Relaxed structures: P6/mmm LaZn5(0001) on R-3m Pt3Te4(0001)

4 cells of LaZn5(0001) on 7 of Pt3Te4(0001), with [2-1-10] along [41-50]; the film is strained by −2.3% and −2.3% in the plane and +2.0% along its normal. The learned potential PET-MAD placed the film on the substrate, for up to three pairs of terminations. DFT then relaxed up to 6 Å on each side of the interface, with the rest of the substrate held and the rest of the film rigid, and the same atoms of each slab alone.

The interface (12 La, 21 Pt, 28 Te and 60 Zn atoms), relaxed in r2SCAN+rVV10:
121
Lattice="-1.9985 10.3844 0 -7.9939 -6.923 0 0 0 35.84" pbc="T T F"
Te -8.005 -4.62 6.575
Te -6.007 -1.158 6.575
Te -2.01 -1.158 6.575
Te -8.005 2.303 6.575
Te -4.008 2.303 6.575
Te -6.007 5.765 6.575
Te -2.01 5.765 6.575
Pt -8.005 -2.314 7.979
Pt -4.008 -2.314 7.979
Pt -6.007 1.148 7.979
Pt -2.01 1.148 7.979
Pt -8.005 4.609 7.979
Pt -4.008 4.609 7.979
Pt -2.01 8.071 7.979
Te -6.007 -3.465 9.365
Te -8.005 -0.003 9.365
Te -4.008 -0.003 9.365
Te -0.011 -0.003 9.365
Te -6.007 3.458 9.365
Te -2.01 3.458 9.365
Te -4.008 6.92 9.365
Te -1.992 -1.076 12.041
Te -7.952 2.284 12.046
Te -7.985 -4.607 12.063
Te -5.984 -1.142 12.062
Te -3.999 2.321 12.139
Te -5.982 5.776 12.065
Te -2.046 5.753 12.076
Pt -3.967 -2.261 13.25
Pt -7.965 4.585 13.249
Pt -2.005 8.096 13.208
Pt -8.027 -2.302 13.261
Pt -5.986 1.159 13.329
Pt -1.996 1.19 13.332
Pt -4.011 4.615 13.357
Pt -5.974 -3.462 14.609
Pt -8.075 0.045 14.684
Pt -3.91 6.98 14.702
Pt -1.991 10.316 14.683
Pt -4.029 -0.004 14.825
Pt -1.956 3.45 14.857
Pt -6.002 3.504 14.852
Te -6.147 -1.188 15.829
Te -7.857 -4.72 15.857
Te -5.927 5.939 15.868
Te -2.02 -1.115 16.116
Te -3.997 2.311 16.054
Te -7.985 2.342 16.164
Te -1.956 5.736 16.21
La -1.251 3.213 18.43
Zn -7.691 -1.1 18.531
La -4.685 -0.64 18.481
La -6.293 4.313 18.458
La -2.043 8.034 18.485
Zn -7.319 -6.087 18.583
Zn -6.098 -3.465 18.604
Zn -1.82 0.213 18.648
Zn -6.917 1.361 18.638
Zn -5.155 7.15 18.612
Zn -4.096 2.297 18.719
Zn -3.439 5.231 18.652
Zn -2.513 -1.478 20.617
Zn -8.089 2.819 20.617
Zn -1.583 5.503 20.62
Zn -6.532 -4.941 20.71
Zn -4.566 -3.165 20.715
Zn -7.114 -2.34 20.717
Zn -3.019 1.146 20.72
Zn -5.584 1.983 20.747
Zn -3.588 3.749 20.737
Zn -0.531 0.209 20.789
Zn -7.603 0.259 20.764
Zn -4.029 6.36 20.804
Zn -6.071 -3.488 22.819
Zn -8.071 -1.194 22.828
La -5.071 -0.593 22.789
Zn -2.076 -0.055 22.834
Zn -7.069 1.726 22.839
Zn -4.062 2.292 22.836
La -1.067 2.845 22.796
Zn -9.028 4.015 22.827
La -6.053 4.608 22.805
Zn -3.038 5.158 22.845
Zn -5.055 7.52 22.832
La -2.052 8.047 22.839
Zn -4.56 -3.195 24.95
Zn -7.057 -2.328 24.949
Zn -0.563 0.267 24.95
Zn -3.06 1.133 24.949
Zn -5.559 1.997 24.95
Zn -8.056 2.864 24.949
Zn -1.562 5.459 24.95
Zn -4.059 6.326 24.949
Zn -6.558 -4.926 24.95
Zn -2.561 -1.465 24.95
Zn -7.557 0.266 24.95
Zn -3.56 3.727 24.95
Zn -6.061 -3.482 27.045
Zn -8.057 -1.176 27.047
Zn -2.065 -0.021 27.045
Zn -7.061 1.71 27.045
Zn -4.06 2.286 27.047
Zn -9.057 4.016 27.047
Zn -3.064 5.172 27.045
Zn -5.06 7.478 27.047
La -5.06 -0.598 27.096
La -1.063 2.863 27.096
La -6.059 4.594 27.096
La -2.062 8.055 27.096
Zn -6.56 -4.926 29.274
Zn -4.563 -3.194 29.274
Zn -7.057 -2.327 29.276
Zn -2.563 -1.465 29.274
Zn -7.559 0.266 29.274
Zn -0.566 0.268 29.274
Zn -3.06 1.134 29.276
Zn -5.562 1.998 29.274
Zn -8.056 2.865 29.276
Zn -3.562 3.728 29.274
Zn -1.565 5.46 29.274
Zn -4.059 6.327 29.276

The strained slab of P6/mmm LaZn5(0001) alone (12 La and 60 Zn atoms), relaxed in r2SCAN+rVV10:
72
Lattice="-1.9985 10.3844 0 -7.9939 -6.923 0 0 0 24" pbc="T T F"
Zn -6.051 -3.468 6.634
Zn -8.053 -1.168 6.633
Zn -2.054 -0.006 6.634
Zn -7.05 1.724 6.634
Zn -4.056 2.293 6.633
Zn -9.052 4.024 6.633
Zn -3.053 5.186 6.634
Zn -5.055 7.485 6.633
La -5.053 -0.588 6.651
La -1.056 2.874 6.651
La -6.053 4.605 6.651
La -2.056 8.066 6.651
Zn -6.553 -4.915 8.779
Zn -4.554 -3.184 8.791
Zn -7.052 -2.319 8.791
Zn -2.556 -1.453 8.779
Zn -7.552 0.278 8.779
Zn -0.557 0.277 8.791
Zn -3.055 1.143 8.791
Zn -5.553 2.008 8.791
Zn -8.051 2.873 8.791
Zn -3.555 3.739 8.779
Zn -1.556 5.469 8.791
Zn -4.054 6.335 8.791
Zn -6.056 -3.481 10.911
Zn -8.049 -1.158 10.911
La -5.054 -0.589 10.906
Zn -2.059 -0.019 10.911
Zn -7.055 1.711 10.911
Zn -4.052 2.304 10.911
La -1.057 2.873 10.906
Zn -9.048 4.034 10.911
La -6.053 4.604 10.906
Zn -3.058 5.173 10.911
Zn -5.051 7.496 10.911
La -2.056 8.065 10.906
Zn -6.552 -4.917 13.043
Zn -4.554 -3.186 13.042
Zn -7.052 -2.319 13.042
Zn -2.555 -1.456 13.043
Zn -7.551 0.275 13.043
Zn -0.557 0.276 13.042
Zn -3.055 1.143 13.042
Zn -5.553 2.006 13.042
Zn -8.051 2.873 13.042
Zn -3.555 3.736 13.043
Zn -1.557 5.468 13.042
Zn -4.054 6.335 13.042
Zn -6.056 -3.473 15.138
Zn -8.052 -1.167 15.14
Zn -2.059 -0.011 15.138
Zn -7.055 1.719 15.138
Zn -4.055 2.295 15.14
Zn -9.051 4.025 15.14
Zn -3.058 5.181 15.138
Zn -5.054 7.487 15.14
La -5.054 -0.589 15.189
La -1.057 2.872 15.189
La -6.053 4.603 15.189
La -2.056 8.064 15.189
Zn -6.554 -4.917 17.367
Zn -4.557 -3.185 17.367
Zn -7.051 -2.318 17.369
Zn -2.557 -1.455 17.367
Zn -7.553 0.275 17.367
Zn -0.56 0.277 17.367
Zn -3.054 1.144 17.369
Zn -5.556 2.008 17.367
Zn -8.05 2.874 17.369
Zn -3.556 3.737 17.367
Zn -1.559 5.469 17.367
Zn -4.053 6.336 17.369

The interface (12 La, 21 Pt, 28 Te and 60 Zn atoms), relaxed in r2SCAN+rVV10:
121
Lattice="-1.9985 10.3844 0 -7.9939 -6.923 0 0 0 35.84" pbc="T T F"
Te -7.992 -4.618 6.599
Te -5.994 -1.156 6.599
Te -1.997 -1.156 6.599
Te -7.992 2.305 6.599
Te -3.995 2.305 6.599
Te -5.994 5.767 6.599
Te -1.997 5.767 6.599
Pt -7.992 -2.31 7.803
Pt -3.995 -2.31 7.803
Pt -5.993 1.151 7.803
Pt -1.996 1.151 7.803
Pt -7.992 4.613 7.803
Pt -3.995 4.613 7.803
Pt -1.996 8.074 7.803
Pt -5.992 -3.463 9.275
Pt -7.99 -0.001 9.275
Pt -3.993 -0.001 9.275
Pt -9.989 3.46 9.275
Pt -5.992 3.46 9.275
Pt -1.995 3.46 9.275
Pt -3.993 6.922 9.275
Te -7.989 -4.615 10.505
Te -5.991 -1.153 10.505
Te -1.994 -1.153 10.505
Te -7.989 2.308 10.505
Te -3.992 2.308 10.505
Te -5.991 5.77 10.505
Te -1.994 5.77 10.505
Te -1.988 8.082 12.975
Te -5.994 1.13 13.101
Te -1.997 1.151 13.091
Te -4.014 4.608 13.088
Te -7.926 -2.365 13.197
Te -4.083 -2.353 13.198
Te -7.98 4.709 13.212
Pt -7.995 0.013 14.442
Pt -0.015 -0.012 14.438
Pt -3.983 6.91 14.419
Pt -4.016 -0.027 14.5
Pt -6.003 3.481 14.49
Pt -1.978 3.451 14.485
Pt -5.991 -3.467 14.765
Te -1.998 -1.204 15.792
Te -8.023 2.323 15.805
Te -1.985 5.791 15.784
Te -4.004 2.303 15.88
Te -8.11 -4.742 16.139
Te -6.044 -1.027 16.168
Te -5.787 5.709 16.208
La -6 -3.527 18.392
Zn -8.208 -1.355 18.545
Zn -8.792 3.862 18.529
Zn -4.986 7.633 18.512
Zn -2.016 7.971 18.499
Zn -4.755 -0.664 18.611
Zn -3.999 2.192 18.591
Zn -1.1 3.001 18.619
Zn -6.139 4.351 18.618
La -1.83 0.016 18.682
La -6.996 1.447 18.664
La -3.179 5.175 18.654
Zn -7.947 -5.241 20.649
Zn -6.488 -1.007 20.639
Zn -5.559 5.993 20.625
Zn -9.013 -0.091 20.715
Zn -4.485 0.765 20.714
Zn -9.485 2.496 20.689
Zn -2.509 2.528 20.721
Zn -5.035 3.344 20.702
Zn -3.501 7.714 20.703
Zn -8.474 -2.681 20.757
Zn -3.995 -1.834 20.751
Zn -7.511 4.241 20.768
La -5.999 -3.551 22.822
Zn -7.986 -1.246 22.83
Zn -5.015 -0.664 22.824
La -2.004 -0.096 22.792
La -7.007 1.644 22.796
Zn -4.006 2.215 22.825
Zn -0.993 2.794 22.825
Zn -9.017 3.953 22.827
Zn -5.99 4.551 22.827
La -3 5.113 22.784
Zn -5.006 7.386 22.825
Zn -2.005 7.998 22.835
Zn -7.998 -5.278 24.946
Zn -8.498 -2.685 24.947
Zn -4.002 -1.817 24.946
Zn -6.5 -0.953 24.946
Zn -8.998 -0.086 24.946
Zn -4.501 0.777 24.947
Zn -9.498 2.508 24.947
Zn -2.503 2.508 24.946
Zn -5.001 3.375 24.946
Zn -7.5 4.239 24.946
Zn -5.501 5.969 24.947
Zn -3.503 7.701 24.946
Zn -8.002 -1.24 27.042
Zn -5.002 -0.665 27.044
Zn -4.005 2.221 27.042
Zn -1.005 2.797 27.044
Zn -9.001 3.952 27.042
Zn -6.001 4.527 27.044
Zn -5.004 7.413 27.042
Zn -2.004 7.989 27.044
La -6.001 -3.549 27.092
La -2.004 -0.087 27.092
La -7 1.643 27.092
La -3.003 5.105 27.092
Zn -7.998 -5.278 29.273
Zn -8.5 -2.684 29.271
Zn -4.001 -1.816 29.273
Zn -6.503 -0.952 29.271
Zn -8.997 -0.085 29.273
Zn -4.503 0.777 29.271
Zn -9.499 2.508 29.271
Zn -2.506 2.51 29.271
Zn -5 3.376 29.273
Zn -7.502 4.24 29.271
Zn -5.503 5.969 29.271
Zn -3.505 7.702 29.271

The interface (12 La, 21 Pt, 28 Te and 60 Zn atoms), relaxed in r2SCAN+rVV10:
121
Lattice="-1.9985 10.3844 0 -7.9939 -6.923 0 0 0 35.84" pbc="T T F"
Te -8.005 -4.62 6.675
Te -6.007 -1.158 6.675
Te -2.01 -1.158 6.675
Te -8.005 2.303 6.675
Te -4.008 2.303 6.675
Te -6.007 5.765 6.675
Te -2.01 5.765 6.675
Pt -8.005 -2.314 8.079
Pt -4.008 -2.314 8.079
Pt -6.007 1.148 8.079
Pt -2.01 1.148 8.079
Pt -8.005 4.609 8.079
Pt -4.008 4.609 8.079
Pt -2.01 8.071 8.079
Te -6.007 -3.465 9.465
Te -8.005 -0.003 9.465
Te -4.008 -0.003 9.465
Te -0.011 -0.003 9.465
Te -6.007 3.458 9.465
Te -2.01 3.458 9.465
Te -4.008 6.92 9.465
Te -4.022 2.329 12.141
Te -7.999 -4.631 12.164
Te -2.051 -1.169 12.155
Te -6.001 -1.065 12.173
Te -8.11 2.287 12.15
Te -1.956 5.71 12.158
Te -6.02 5.777 12.332
Pt -7.963 -2.315 13.374
Pt -4.047 -2.279 13.43
Pt -6.049 1.215 13.367
Pt -2.032 1.152 13.357
Pt -8.033 4.585 13.429
Pt -3.987 4.614 13.409
Pt -2.061 8.026 13.372
Pt -8.023 0.001 14.797
Pt -4.069 0.053 14.814
Pt -6.001 3.543 14.849
Pt -1.965 3.457 14.808
Pt -2.064 10.325 14.811
Pt -5.962 -3.525 14.882
Pt -4.096 6.879 14.862
Te -8.008 -4.676 16.042
Te -2.088 -1.153 16.02
Te -7.979 2.365 16.026
Te -3.99 2.357 16.029
Te -2.067 5.783 16.047
Te -6.016 -1.217 16.051
Te -6.019 5.804 17.223
Zn -5.555 3.021 18.448
Zn -6.798 -3.691 18.471
Zn -4.626 -1.861 18.5
Zn -7.156 -1.174 18.528
Zn -2.639 -0.233 18.521
Zn -7.518 1.387 18.523
Zn -0.643 1.379 18.538
Zn -3.028 2.328 18.545
Zn -8.274 3.893 18.485
Zn -3.444 4.845 18.474
Zn -1.601 6.732 18.528
Zn -4.009 7.614 18.454
La -6.12 5.764 20.53
Zn -7.111 -5.19 20.619
Zn -6.072 -2.287 20.619
Zn -3.109 -1.749 20.627
Zn -8.094 0.003 20.621
La -5.101 0.603 20.641
Zn -7.136 2.909 20.621
Zn -4.112 3.475 20.617
Zn -3.13 6.311 20.608
La -2.121 9.209 20.646
Zn -2.102 1.151 20.652
La -1.098 4.043 20.658
Zn -6.591 -3.75 22.715
Zn -4.603 -2.028 22.731
Zn -7.088 -1.146 22.738
Zn -2.6 -0.296 22.737
Zn -7.625 1.453 22.732
Zn -3.124 2.313 22.742
Zn -5.616 3.19 22.713
Zn -8.109 4.048 22.732
Zn -3.622 4.904 22.728
Zn -1.617 6.612 22.735
Zn -4.118 7.481 22.718
Zn -0.607 1.465 22.75
La -5.108 0.579 24.85
La -1.111 4.041 24.85
La -6.107 5.771 24.85
La -2.11 9.233 24.85
Zn -7.105 -5.192 24.852
Zn -6.11 -2.307 24.851
Zn -3.108 -1.73 24.852
Zn -8.104 0.001 24.852
Zn -2.113 1.155 24.851
Zn -7.109 2.885 24.851
Zn -4.107 3.462 24.852
Zn -3.112 6.347 24.851
Zn -6.615 -3.744 26.995
Zn -4.609 -2.019 26.991
Zn -7.11 -1.15 26.993
Zn -2.618 -0.283 26.995
Zn -7.614 1.448 26.995
Zn -0.612 1.442 26.991
Zn -3.113 2.311 26.993
Zn -5.608 3.173 26.991
Zn -8.11 4.042 26.993
Zn -3.617 4.909 26.995
Zn -1.611 6.635 26.991
Zn -4.112 7.504 26.993
Zn -7.105 -5.188 29.127
Zn -6.102 -2.3 29.121
Zn -3.108 -1.727 29.127
Zn -8.104 0.004 29.127
La -5.105 0.582 29.144
Zn -2.105 1.162 29.121
Zn -7.101 2.892 29.121
Zn -4.107 3.466 29.127
La -1.108 4.043 29.144
La -6.104 5.774 29.144
Zn -3.104 6.354 29.121
La -2.107 9.236 29.144

The strained slab of P6/mmm LaZn5(0001) alone (12 La and 60 Zn atoms), relaxed in r2SCAN+rVV10:
72
Lattice="-1.9985 10.3844 0 -7.9939 -6.923 0 0 0 24" pbc="T T F"
Zn -6.664 -3.797 6.561
Zn -4.663 -2.068 6.596
Zn -7.162 -1.203 6.594
Zn -2.665 -0.337 6.561
Zn -7.661 1.394 6.561
Zn -0.666 1.394 6.594
Zn -3.165 2.258 6.594
Zn -5.662 3.124 6.593
Zn -8.161 3.989 6.595
Zn -3.666 4.856 6.562
Zn -1.665 6.587 6.595
Zn -4.163 7.451 6.593
Zn -7.165 -5.251 8.837
Zn -6.159 -2.343 8.838
Zn -3.162 -1.795 8.837
Zn -8.161 -0.062 8.837
La -5.159 0.525 8.777
Zn -2.157 1.12 8.838
Zn -7.15 2.849 8.838
Zn -4.169 3.397 8.837
La -1.167 3.992 8.776
La -6.161 5.721 8.776
Zn -3.159 6.316 8.838
La -2.16 9.184 8.778
Zn -6.66 -3.798 10.944
Zn -2.662 -0.337 10.943
Zn -7.659 1.394 10.943
Zn -3.66 4.855 10.942
Zn -4.66 -2.068 10.959
Zn -7.158 -1.201 10.96
Zn -0.663 1.393 10.96
Zn -3.162 2.259 10.959
Zn -5.659 3.125 10.961
Zn -8.157 3.991 10.958
Zn -1.662 6.586 10.959
Zn -4.161 7.451 10.961
Zn -7.155 -5.242 13.079
Zn -6.161 -2.357 13.078
Zn -3.158 -1.78 13.079
Zn -8.155 -0.05 13.079
La -5.159 0.529 13.077
Zn -2.164 1.105 13.078
Zn -7.16 2.835 13.078
Zn -4.158 3.412 13.079
La -1.162 3.991 13.077
La -6.158 5.721 13.077
Zn -3.163 6.297 13.078
La -2.161 9.183 13.077
Zn -6.665 -3.795 15.223
Zn -4.659 -2.069 15.219
Zn -7.161 -1.2 15.221
Zn -2.668 -0.333 15.223
Zn -7.665 1.398 15.223
Zn -0.662 1.392 15.219
Zn -3.164 2.261 15.221
Zn -5.659 3.123 15.219
Zn -8.16 3.992 15.221
Zn -3.668 4.859 15.223
Zn -1.661 6.585 15.219
Zn -4.163 7.453 15.221
Zn -6.153 -2.35 17.348
Zn -2.156 1.111 17.348
Zn -7.152 2.842 17.348
Zn -3.155 6.304 17.348
Zn -7.156 -5.238 17.355
Zn -3.159 -1.777 17.355
Zn -8.155 -0.046 17.355
La -5.156 0.532 17.372
Zn -4.158 3.416 17.355
La -1.159 3.993 17.372
La -6.155 5.724 17.372
La -2.158 9.185 17.372
